Relaxed structures from a DFT study of interstitial H at the metastable form of the coincidence interface of NiAl(110) with N-terminated wurtzite AlN(000-1)

They can include metastable forms and reference structures, such as a clean host or a free molecule. Learned potentials proposed many of the starting structures, and made any amorphous part.

A periodic cell (Al98HN44Ni54), relaxed in r2SCAN with the first 38 atoms held:
197
Lattice="0 8.0993 0 -11.4542 0 0 0.1889 -0.3385 24.4539" pbc="T T T"
N -10.871 3.323 20.532
N -3.589 7.029 20.545
N -6.723 7.764 20.53
N -9.821 0.411 20.607
N -1.492 1.144 20.635
N -4.625 1.876 20.607
N -7.736 2.589 20.554
N -2.55 4.084 20.575
N -5.661 4.83 20.601
N -8.753 5.549 20.598
N -0.423 6.28 20.581
Al -6.376 1.395 21.144
Al -10.5 5.042 21.148
Al -2.197 5.852 21.076
Al -5.342 6.616 21.146
Al -3.248 0.661 21.201
Al -9.485 2.189 21.177
Al -1.157 2.929 21.226
Al -7.391 4.315 21.241
Al -8.442 7.317 21.246
Al -0.1 -0.074 21.276
Al -4.289 3.638 21.269
Ni -6.408 7.71 23.436
Ni -9.312 3.598 23.514
Ni -3.569 7.716 23.55
Ni -0.73 3.635 23.642
Al -10.753 1.602 23.724
Al -7.868 1.613 23.695
Al -4.984 1.639 23.67
Al -2.144 1.629 23.71
Ni -6.478 3.649 23.66
Ni -3.63 3.664 23.713
Al -7.865 5.667 23.731
Al -5.024 5.658 23.745
Ni -9.245 7.667 23.692
Ni -0.677 7.699 23.726
Al -10.72 5.675 23.776
Al -2.141 5.668 23.79
Al -10.909 3.969 1.211
Al -8.072 3.968 1.215
Al -2.332 3.984 1.243
Al -8.017 8.028 1.213
Al -5.207 8.041 1.173
Al -2.358 8.037 1.226
Ni -9.474 1.923 1.264
Ni -0.909 1.947 1.29
Ni -6.618 1.972 1.258
Ni -3.78 1.978 1.287
Al -5.209 3.983 1.251
Ni -9.459 6 1.309
Ni -6.63 5.989 1.316
Ni -3.792 6.015 1.286
Ni -0.889 6.008 1.287
Al -10.906 8.025 1.257
Ni -9.492 3.975 3.245
Ni -6.607 8.028 3.249
Ni -3.771 8.038 3.25
Al -10.927 1.952 3.274
Al -8.049 1.951 3.273
Al -5.187 1.953 3.278
Al -2.335 1.954 3.282
Ni -6.619 3.98 3.285
Ni -3.758 3.977 3.297
Ni -0.903 3.973 3.265
Al -10.927 5.998 3.295
Al -8.051 6.002 3.308
Al -5.181 6.008 3.303
Al -2.337 6.005 3.292
Ni -9.48 8.025 3.277
Ni -0.91 8.026 3.276
Al -10.926 -0.071 5.302
Ni -0.925 1.947 5.299
Ni -9.517 1.953 5.26
Ni -6.588 1.959 5.267
Ni -3.736 1.953 5.301
Al -10.94 3.979 5.305
Al -8.069 3.978 5.277
Al -5.168 3.977 5.314
Al -2.321 3.979 5.333
Ni -9.512 6.018 5.303
Ni -6.591 5.985 5.31
Ni -3.741 5.991 5.336
Ni -0.921 6.015 5.317
Al -8.039 8.025 5.282
Al -5.174 8.023 5.313
Al -2.346 8.023 5.313
Al -8.061 1.949 7.197
Ni -9.465 -0.086 7.33
Ni -6.614 -0.08 7.335
Ni -0.915 -0.061 7.312
Al -10.938 1.94 7.302
Al -5.163 1.953 7.307
Ni -9.495 3.96 7.317
Ni -6.62 3.979 7.293
Al -10.948 5.987 7.326
Al -8.043 5.994 7.267
Ni -3.733 -0.065 7.393
Al -2.329 1.952 7.406
Ni -3.749 3.974 7.385
Ni -0.929 3.96 7.391
Al -5.171 6.012 7.36
Al -2.316 5.996 7.416
Ni -9.392 1.911 9.212
Ni -6.697 1.992 9.152
Ni -9.447 5.982 9.229
Al -10.858 -0.129 9.305
Al -10.863 3.926 9.33
Al -8.094 3.998 9.332
Al -5.292 4.015 9.348
Ni -6.682 6.021 9.316
Al -8.026 -0.074 9.393
Al -2.233 -0.085 9.385
Al -5.243 -0.024 9.371
Al -2.371 3.956 9.433
Ni -0.785 1.888 9.469
Ni -3.862 1.977 9.461
Ni -0.773 5.921 9.541
Ni -3.799 6.049 9.499
H -8.838 1.43 10.539
Ni -3.657 0.006 11.217
Ni -0.819 3.802 11.247
Ni -0.629 -0.065 11.281
Al -10.49 1.959 11.308
Al -5.77 2.005 11.289
Ni -4.023 3.88 11.303
Ni -6.851 4.4 11.272
Al -10.562 5.813 11.342
Ni -8.162 6.594 11.283
Al -2.286 5.952 11.406
Al -5.315 6.222 11.355
Al -2.376 2.001 11.507
N -6.299 1.475 13.041
N -9.612 2.153 13.01
N -3.195 0.772 13.11
N -1.237 2.899 13.114
N -10.562 5.181 13.144
N -8.433 7.313 13.101
N -0.132 -0.04 13.199
N -7.398 4.363 13.152
N -5.316 6.59 13.206
N -4.262 3.663 13.256
N -2.208 5.888 13.285
Al -7.791 2.612 13.57
Al -6.707 7.808 13.628
Al -9.82 0.375 13.661
Al -10.908 3.4 13.678
Al -8.756 5.563 13.688
Al -3.578 7.098 13.742
Al -1.446 1.128 13.803
Al -4.593 1.917 13.772
Al -2.554 4.126 13.775
Al -5.67 4.806 13.752
Al -0.47 6.342 13.798
N -7.763 2.591 15.526
N -9.824 0.395 15.579
N -4.616 1.873 15.646
N -10.877 3.355 15.582
N -5.663 4.818 15.646
N -8.782 5.545 15.598
N -3.579 7.059 15.645
N -6.705 7.782 15.566
N -1.492 1.146 15.664
N -2.529 4.091 15.67
N -0.447 6.298 15.678
Al -0.096 -0.04 16.225
Al -3.242 0.703 16.244
Al -6.383 1.427 16.168
Al -9.489 2.15 16.155
Al -1.155 2.909 16.223
Al -4.286 3.641 16.216
Al -7.415 4.348 16.163
Al -10.514 5.105 16.201
Al -2.202 5.856 16.222
Al -5.341 6.59 16.177
Al -8.445 7.312 16.159
N -0.115 -0.015 18.12
N -3.242 0.728 18.131
N -6.373 1.452 18.074
N -9.491 2.174 18.062
N -1.162 2.919 18.109
N -4.295 3.659 18.111
N -7.412 4.381 18.078
N -10.518 5.122 18.1
N -2.202 5.873 18.122
N -5.34 6.605 18.082
N -8.461 7.334 18.071
Al -6.722 7.79 18.639
Al -9.822 0.425 18.694
Al -1.491 1.168 18.724
Al -4.633 1.908 18.693
Al -7.751 2.63 18.654
Al -10.866 3.359 18.653
Al -2.549 4.102 18.68
Al -5.673 4.844 18.683
Al -8.769 5.578 18.681
Al -0.438 6.318 18.675
Al -3.596 7.061 18.654

A periodic cell (Al98HN44Ni54), relaxed in r2SCAN with the first 38 atoms held:
197
Lattice="0 8.0993 0 -11.4542 0 0 0.1889 -0.3385 24.4539" pbc="T T T"
N -10.871 3.323 20.532
N -3.589 7.029 20.545
N -6.723 7.764 20.53
N -9.821 0.411 20.607
N -1.492 1.144 20.635
N -4.625 1.876 20.607
N -7.736 2.589 20.554
N -2.55 4.084 20.575
N -5.661 4.83 20.601
N -8.753 5.549 20.598
N -0.423 6.28 20.581
Al -6.376 1.395 21.144
Al -10.5 5.042 21.148
Al -2.197 5.852 21.076
Al -5.342 6.616 21.146
Al -3.248 0.661 21.201
Al -9.485 2.189 21.177
Al -1.157 2.929 21.226
Al -7.391 4.315 21.241
Al -8.442 7.317 21.246
Al -0.1 -0.074 21.276
Al -4.289 3.638 21.269
Ni -6.408 7.71 23.436
Ni -9.312 3.598 23.514
Ni -3.569 7.716 23.55
Ni -0.73 3.635 23.642
Al -10.753 1.602 23.724
Al -7.868 1.613 23.695
Al -4.984 1.639 23.67
Al -2.144 1.629 23.71
Ni -6.478 3.649 23.66
Ni -3.63 3.664 23.713
Al -7.865 5.667 23.731
Al -5.024 5.658 23.745
Ni -9.245 7.667 23.692
Ni -0.677 7.699 23.726
Al -10.72 5.675 23.776
Al -2.141 5.668 23.79
Al -10.909 3.973 1.21
Al -8.073 3.973 1.214
Al -5.209 3.988 1.249
Al -2.334 3.988 1.241
Al -8.019 8.032 1.212
Al -5.207 8.045 1.17
Al -2.36 8.04 1.224
Ni -9.475 1.928 1.261
Ni -6.618 1.977 1.257
Ni -3.782 1.981 1.286
Ni -0.911 1.951 1.29
Ni -9.458 6.004 1.309
Ni -6.63 5.994 1.317
Ni -3.794 6.019 1.284
Ni -0.891 6.012 1.287
Al -10.907 8.029 1.257
Ni -9.494 3.984 3.246
Ni -6.605 8.038 3.243
Al -10.929 1.961 3.271
Al -8.05 1.96 3.269
Al -5.185 1.962 3.274
Al -2.341 1.963 3.282
Ni -6.615 3.99 3.283
Ni -3.761 3.987 3.293
Ni -0.908 3.982 3.257
Al -10.929 6.008 3.292
Al -8.049 6.011 3.308
Al -5.183 6.017 3.303
Al -2.342 6.014 3.289
Ni -9.479 8.031 3.276
Ni -3.773 8.045 3.252
Ni -0.918 8.036 3.274
Ni -6.581 1.971 5.25
Al -10.938 -0.056 5.285
Al -8.034 -0.061 5.277
Al -5.175 -0.063 5.316
Al -2.346 -0.059 5.322
Ni -9.515 1.969 5.258
Ni -3.744 1.967 5.309
Ni -0.937 1.964 5.292
Al -10.949 3.995 5.291
Al -8.062 3.993 5.269
Al -5.17 3.99 5.318
Al -2.33 3.993 5.328
Ni -9.511 6.025 5.306
Ni -6.586 5.997 5.315
Ni -3.745 6.009 5.335
Ni -0.932 6.031 5.309
Al -8.045 1.969 7.185
Ni -9.493 -0.059 7.281
Ni -6.611 -0.069 7.335
Ni -0.895 -0.044 7.335
Al -10.954 1.967 7.276
Al -5.178 1.969 7.322
Ni -9.499 4.005 7.28
Ni -6.623 4 7.297
Al -10.956 6.01 7.314
Al -8.039 6.023 7.272
Ni -3.733 -0.046 7.399
Al -2.331 1.965 7.41
Ni -3.755 3.992 7.386
Ni -0.941 3.982 7.377
Al -5.181 6.03 7.379
Al -2.321 6.017 7.407
Ni -9.442 1.959 9.118
Ni -6.727 2.03 9.195
Ni -9.458 5.972 9.201
Al -8.062 0.025 9.327
Al -10.868 3.941 9.312
Al -8.124 3.973 9.325
Al -5.288 4.039 9.338
Al -10.79 -0.11 9.353
Al -2.222 -0.059 9.39
Al -5.241 -0.018 9.374
Al -2.367 3.955 9.43
Ni -6.741 6.074 9.387
Ni -0.75 1.892 9.47
Ni -3.873 1.984 9.469
Ni -0.788 5.943 9.509
Ni -3.759 6.06 9.487
H -7.103 5.982 11.027
Ni -3.656 0.018 11.22
Ni -0.813 3.805 11.236
Ni -0.619 -0.067 11.29
Al -10.347 1.946 11.262
Al -5.772 1.978 11.303
Ni -4.021 3.873 11.3
Ni -6.818 4.322 11.257
Al -10.623 5.806 11.333
Ni -8.461 6.889 11.269
Al -2.257 5.962 11.409
Al -5.186 6.164 11.372
Al -2.354 1.998 11.506
N -9.591 2.149 13.001
N -3.195 0.764 13.117
N -6.288 1.459 13.056
N -1.237 2.894 13.101
N -10.56 5.173 13.137
N -8.44 7.333 13.148
N -0.137 -0.039 13.213
N -7.391 4.353 13.162
N -5.315 6.576 13.2
N -4.259 3.656 13.257
N -2.204 5.883 13.287
Al -7.777 2.606 13.577
Al -6.699 7.797 13.641
Al -9.831 0.383 13.677
Al -10.904 3.389 13.662
Al -8.747 5.56 13.675
Al -3.577 7.092 13.747
Al -1.448 1.126 13.807
Al -4.586 1.911 13.779
Al -2.55 4.121 13.773
Al -5.672 4.796 13.759
Al -0.465 6.339 13.804
N -7.76 2.583 15.534
N -9.828 0.399 15.592
N -10.874 3.349 15.573
N -8.781 5.542 15.594
N -3.578 7.055 15.649
N -6.699 7.775 15.574
N -1.494 1.146 15.669
N -4.613 1.87 15.652
N -2.526 4.087 15.669
N -5.66 4.813 15.651
N -0.444 6.295 15.682
Al -0.098 -0.042 16.229
Al -3.241 0.7 16.248
Al -6.38 1.423 16.172
Al -9.488 2.149 16.16
Al -1.152 2.907 16.223
Al -4.283 3.638 16.219
Al -7.415 4.344 16.162
Al -10.511 5.099 16.197
Al -2.2 5.852 16.223
Al -5.338 6.584 16.184
Al -8.446 7.308 16.156
N -0.116 -0.017 18.123
N -3.241 0.726 18.134
N -6.371 1.449 18.078
N -9.491 2.174 18.066
N -1.161 2.918 18.109
N -4.293 3.656 18.113
N -7.411 4.379 18.078
N -10.517 5.119 18.098
N -2.201 5.87 18.123
N -5.338 6.602 18.087
N -8.46 7.332 18.07
Al -6.722 7.788 18.638
Al -9.821 0.424 18.693
Al -1.49 1.167 18.724
Al -4.632 1.906 18.694
Al -7.75 2.629 18.654
Al -10.865 3.358 18.654
Al -2.548 4.1 18.68
Al -5.672 4.842 18.683
Al -8.768 5.576 18.68
Al -0.437 6.316 18.674
Al -3.594 7.058 18.655

A periodic cell (Al98HN44Ni54), relaxed in r2SCAN with the first 38 atoms held:
197
Lattice="0 8.0993 0 -11.4542 0 0 0.1889 -0.3385 24.4539" pbc="T T T"
N -10.871 3.323 20.532
N -3.589 7.029 20.545
N -6.723 7.764 20.53
N -9.821 0.411 20.607
N -1.492 1.144 20.635
N -4.625 1.876 20.607
N -7.736 2.589 20.554
N -2.55 4.084 20.575
N -5.661 4.83 20.601
N -8.753 5.549 20.598
N -0.423 6.28 20.581
Al -6.376 1.395 21.144
Al -10.5 5.042 21.148
Al -2.197 5.852 21.076
Al -5.342 6.616 21.146
Al -3.248 0.661 21.201
Al -9.485 2.189 21.177
Al -1.157 2.929 21.226
Al -7.391 4.315 21.241
Al -8.442 7.317 21.246
Al -0.1 -0.074 21.276
Al -4.289 3.638 21.269
Ni -6.408 7.71 23.436
Ni -9.312 3.598 23.514
Ni -3.569 7.716 23.55
Ni -0.73 3.635 23.642
Al -10.753 1.602 23.724
Al -7.868 1.613 23.695
Al -4.984 1.639 23.67
Al -2.144 1.629 23.71
Ni -6.478 3.649 23.66
Ni -3.63 3.664 23.713
Al -7.865 5.667 23.731
Al -5.024 5.658 23.745
Ni -9.245 7.667 23.692
Ni -0.677 7.699 23.726
Al -10.72 5.675 23.776
Al -2.141 5.668 23.79
Al -10.912 3.974 1.211
Al -8.077 3.973 1.215
Al -5.214 3.989 1.25
Al -2.338 3.989 1.242
Al -8.023 8.034 1.215
Al -5.212 8.046 1.172
Al -2.364 8.042 1.227
Ni -9.477 1.93 1.265
Ni -6.622 1.978 1.263
Ni -3.788 1.982 1.29
Ni -0.915 1.952 1.291
Ni -9.463 6.006 1.308
Ni -6.635 5.995 1.315
Ni -3.797 6.02 1.284
Ni -0.894 6.013 1.288
Al -10.91 8.031 1.26
Ni -9.498 3.989 3.248
Ni -6.614 8.039 3.249
Al -10.932 1.963 3.277
Al -8.055 1.963 3.277
Al -5.197 1.964 3.284
Al -2.352 1.964 3.284
Ni -6.623 3.995 3.286
Ni -3.772 3.99 3.296
Ni -0.915 3.981 3.258
Al -10.936 6.011 3.294
Al -8.059 6.015 3.307
Al -5.189 6.02 3.301
Al -2.348 6.017 3.291
Ni -9.484 8.037 3.285
Ni -3.785 8.048 3.255
Ni -0.924 8.04 3.278
Al -10.942 -0.056 5.295
Al -8.042 -0.058 5.288
Al -5.193 -0.059 5.328
Al -2.364 -0.057 5.321
Ni -9.516 1.968 5.273
Ni -6.595 1.977 5.279
Ni -3.761 1.97 5.316
Ni -0.947 1.962 5.289
Al -10.961 3.996 5.288
Al -8.072 3.993 5.276
Al -5.183 3.991 5.325
Al -2.338 3.996 5.325
Ni -9.522 6.025 5.307
Ni -6.598 5.995 5.299
Ni -3.759 6.012 5.337
Ni -0.942 6.036 5.315
Al -8.049 1.972 7.219
Ni -9.485 -0.064 7.308
Ni -0.922 -0.04 7.324
Al -10.974 1.964 7.272
Ni -9.525 3.992 7.275
Ni -6.642 4.007 7.319
Al -10.969 6.014 7.318
Al -8.058 6.026 7.263
Ni -6.64 -0.062 7.362
Ni -3.756 -0.036 7.407
Al -5.209 1.977 7.352
Al -2.348 1.969 7.404
Ni -3.752 3.99 7.373
Ni -0.949 3.985 7.377
Al -5.186 6.035 7.363
Al -2.333 6.021 7.417
Ni -9.474 1.952 9.115
Ni -9.48 6.015 9.216
Al -10.844 -0.086 9.322
Ni -6.799 2.072 9.305
Al -10.888 3.945 9.316
Al -8.173 4.053 9.312
Al -5.26 4.053 9.325
Ni -6.714 6.038 9.311
Al -2.244 -0.064 9.394
Al -8.079 -0.018 9.434
Al -5.269 -0.018 9.377
Al -2.376 3.973 9.431
Ni -0.795 1.906 9.459
Ni -3.872 1.986 9.46
Ni -0.772 5.95 9.539
Ni -3.792 6.074 9.503
H -7.286 2.721 10.749
Ni -3.685 0.022 11.226
Ni -0.827 3.809 11.245
Ni -6.837 4.278 11.217
Ni -0.633 -0.058 11.283
Al -5.633 1.898 11.329
Al -10.4 1.953 11.26
Ni -4.019 3.869 11.301
Al -10.557 5.819 11.339
Al -5.342 6.199 11.349
Ni -8.16 6.594 11.275
Al -2.285 5.963 11.405
Al -2.365 1.995 11.506
N -9.578 2.145 12.981
N -3.184 0.768 13.125
N -6.262 1.461 13.069
N -1.223 2.897 13.105
N -7.38 4.36 13.145
N -10.548 5.177 13.135
N -8.414 7.306 13.1
N -0.116 -0.042 13.194
N -5.304 6.58 13.199
N -4.249 3.658 13.261
N -2.197 5.888 13.281
Al -9.802 0.371 13.649
Al -7.76 2.607 13.561
Al -6.689 7.798 13.636
Al -10.889 3.39 13.658
Al -5.66 4.8 13.749
Al -8.737 5.555 13.681
Al -3.57 7.093 13.744
Al -1.431 1.125 13.799
Al -4.569 1.916 13.804
Al -2.54 4.124 13.771
Al -0.457 6.339 13.794
N -7.75 2.587 15.523
N -9.812 0.394 15.571
N -10.863 3.348 15.567
N -5.652 4.814 15.646
N -8.772 5.541 15.595
N -3.57 7.056 15.647
N -6.693 7.776 15.571
N -1.48 1.143 15.662
N -4.601 1.872 15.668
N -2.516 4.088 15.668
N -0.435 6.295 15.674
Al -9.476 2.146 16.15
Al -0.084 -0.043 16.221
Al -3.227 0.698 16.249
Al -6.374 1.423 16.171
Al -1.142 2.906 16.218
Al -4.274 3.643 16.222
Al -7.405 4.344 16.161
Al -10.503 5.099 16.194
Al -2.191 5.853 16.221
Al -5.331 6.585 16.181
Al -8.436 7.307 16.156
N -0.108 -0.017 18.117
N -3.234 0.725 18.134
N -6.368 1.45 18.076
N -9.486 2.172 18.059
N -1.155 2.917 18.105
N -4.288 3.659 18.115
N -7.407 4.379 18.077
N -10.513 5.118 18.096
N -2.195 5.871 18.121
N -5.334 6.603 18.085
N -8.456 7.331 18.069
Al -6.717 7.788 18.638
Al -9.816 0.424 18.693
Al -1.484 1.166 18.723
Al -4.627 1.906 18.692
Al -7.747 2.628 18.654
Al -10.86 3.357 18.652
Al -2.542 4.1 18.68
Al -5.668 4.843 18.684
Al -8.764 5.576 18.679
Al -0.432 6.316 18.674
Al -3.59 7.058 18.655

A periodic cell (Al98HN44Ni54), relaxed in r2SCAN with the first 38 atoms held:
197
Lattice="0 8.0993 0 -11.4542 0 0 0.1889 -0.3385 24.4539" pbc="T T T"
N -10.871 3.323 20.532
N -3.589 7.029 20.545
N -6.723 7.764 20.53
N -9.821 0.411 20.607
N -1.492 1.144 20.635
N -4.625 1.876 20.607
N -7.736 2.589 20.554
N -2.55 4.084 20.575
N -5.661 4.83 20.601
N -8.753 5.549 20.598
N -0.423 6.28 20.581
Al -6.376 1.395 21.144
Al -10.5 5.042 21.148
Al -2.197 5.852 21.076
Al -5.342 6.616 21.146
Al -3.248 0.661 21.201
Al -9.485 2.189 21.177
Al -1.157 2.929 21.226
Al -7.391 4.315 21.241
Al -8.442 7.317 21.246
Al -0.1 -0.074 21.276
Al -4.289 3.638 21.269
Ni -6.408 7.71 23.436
Ni -9.312 3.598 23.514
Ni -3.569 7.716 23.55
Ni -0.73 3.635 23.642
Al -10.753 1.602 23.724
Al -7.868 1.613 23.695
Al -4.984 1.639 23.67
Al -2.144 1.629 23.71
Ni -6.478 3.649 23.66
Ni -3.63 3.664 23.713
Al -7.865 5.667 23.731
Al -5.024 5.658 23.745
Ni -9.245 7.667 23.692
Ni -0.677 7.699 23.726
Al -10.72 5.675 23.776
Al -2.141 5.668 23.79
Al -10.913 3.968 1.212
Al -8.076 3.967 1.215
Al -2.338 3.983 1.244
Al -8.024 8.026 1.213
Al -5.212 8.039 1.169
Al -2.363 8.036 1.224
Ni -9.478 1.923 1.264
Ni -0.915 1.947 1.289
Ni -6.622 1.969 1.26
Ni -3.787 1.976 1.288
Al -5.213 3.982 1.251
Ni -9.462 5.998 1.308
Ni -6.635 5.987 1.316
Ni -3.797 6.013 1.285
Ni -0.894 6.007 1.288
Al -10.909 8.024 1.258
Ni -9.498 3.972 3.248
Ni -6.613 8.026 3.243
Ni -3.783 8.032 3.248
Al -10.934 1.949 3.274
Al -8.055 1.948 3.275
Al -5.195 1.951 3.28
Al -2.35 1.951 3.281
Ni -6.623 3.979 3.287
Ni -3.771 3.975 3.301
Ni -0.916 3.968 3.264
Al -10.936 5.995 3.293
Al -8.058 5.998 3.308
Al -5.189 6.004 3.302
Al -2.348 6.001 3.29
Ni -9.485 8.021 3.282
Ni -0.924 8.026 3.271
Ni -9.52 1.946 5.266
Ni -6.593 1.95 5.269
Ni -3.757 1.945 5.311
Ni -0.947 1.943 5.288
Al -10.957 3.974 5.292
Al -8.067 3.972 5.278
Al -5.187 3.969 5.331
Al -2.342 3.972 5.335
Ni -9.522 6.004 5.305
Ni -6.598 5.989 5.304
Ni -3.756 5.983 5.336
Ni -0.94 6.006 5.314
Al -10.947 8.021 5.289
Al -8.046 8.018 5.281
Al -5.186 8.017 5.318
Al -2.356 8.017 5.311
Al -8.057 1.936 7.201
Ni -9.503 -0.091 7.298
Ni -0.92 -0.069 7.323
Al -10.975 1.939 7.272
Al -5.198 1.937 7.339
Ni -9.513 3.966 7.281
Ni -6.642 3.954 7.333
Al -10.967 5.984 7.321
Al -8.058 5.983 7.263
Ni -6.632 7.996 7.346
Ni -3.732 -0.079 7.377
Al -2.351 1.943 7.407
Ni -3.77 3.959 7.397
Ni -0.946 3.953 7.382
Al -5.187 5.994 7.363
Al -2.329 5.985 7.415
Ni -9.476 1.931 9.113
Ni -9.473 5.962 9.219
Al -10.84 -0.116 9.331
Al -5.22 -0.058 9.339
Ni -6.792 1.953 9.266
Al -10.882 3.92 9.319
Al -8.143 3.982 9.348
Ni -6.714 6.028 9.32
Al -8.1 -0.084 9.355
Al -2.242 -0.092 9.387
Al -2.378 3.945 9.432
Al -5.318 4.013 9.368
Ni -0.8 1.884 9.459
Ni -3.89 1.973 9.473
Ni -0.772 5.925 9.539
Ni -3.789 6.02 9.498
H -7.246 1.261 10.542
Ni -3.68 0.013 11.212
Ni -0.833 3.792 11.245
Ni -0.637 -0.068 11.285
Al -10.407 1.957 11.263
Al -5.682 2.021 11.322
Ni -4.021 3.895 11.306
Ni -6.882 4.469 11.28
Al -10.57 5.796 11.339
Ni -8.213 6.633 11.277
Al -2.283 5.956 11.406
Al -5.309 6.234 11.352
Al -2.38 1.992 11.508
N -9.58 2.152 12.984
N -3.182 0.778 13.115
N -6.267 1.485 13.057
N -1.221 2.904 13.109
N -10.547 5.182 13.144
N -8.414 7.32 13.104
N -0.118 -0.035 13.196
N -7.382 4.365 13.159
N -5.303 6.596 13.206
N -4.246 3.665 13.265
N -2.195 5.894 13.285
Al -7.767 2.613 13.572
Al -6.688 7.816 13.633
Al -9.806 0.379 13.653
Al -10.89 3.396 13.662
Al -8.741 5.568 13.686
Al -3.565 7.103 13.743
Al -1.43 1.133 13.801
Al -4.57 1.923 13.796
Al -2.537 4.131 13.775
Al -5.654 4.81 13.752
Al -0.456 6.346 13.797
N -7.751 2.594 15.527
N -9.813 0.4 15.574
N -10.862 3.354 15.572
N -5.652 4.822 15.647
N -8.771 5.549 15.597
N -3.568 7.063 15.646
N -6.694 7.787 15.569
N -1.48 1.149 15.663
N -4.602 1.877 15.662
N -2.516 4.094 15.671
N -0.435 6.301 15.677
Al -0.085 -0.037 16.223
Al -3.228 0.705 16.249
Al -6.373 1.431 16.172
Al -9.478 2.152 16.154
Al -1.142 2.912 16.221
Al -4.274 3.648 16.221
Al -7.405 4.352 16.163
Al -10.503 5.105 16.196
Al -2.191 5.859 16.222
Al -5.331 6.593 16.179
Al -8.436 7.315 16.157
N -0.108 -0.014 18.119
N -3.234 0.729 18.134
N -6.367 1.454 18.077
N -9.485 2.176 18.062
N -1.155 2.92 18.107
N -4.288 3.662 18.114
N -7.407 4.383 18.078
N -10.513 5.122 18.097
N -2.196 5.874 18.122
N -5.334 6.607 18.084
N -8.456 7.336 18.069
Al -6.717 7.792 18.639
Al -9.816 0.427 18.694
Al -1.484 1.17 18.724
Al -4.627 1.91 18.694
Al -7.746 2.632 18.654
Al -10.86 3.36 18.653
Al -2.542 4.103 18.68
Al -5.668 4.846 18.683
Al -8.764 5.579 18.68
Al -0.432 6.319 18.674
Al -3.59 7.062 18.655
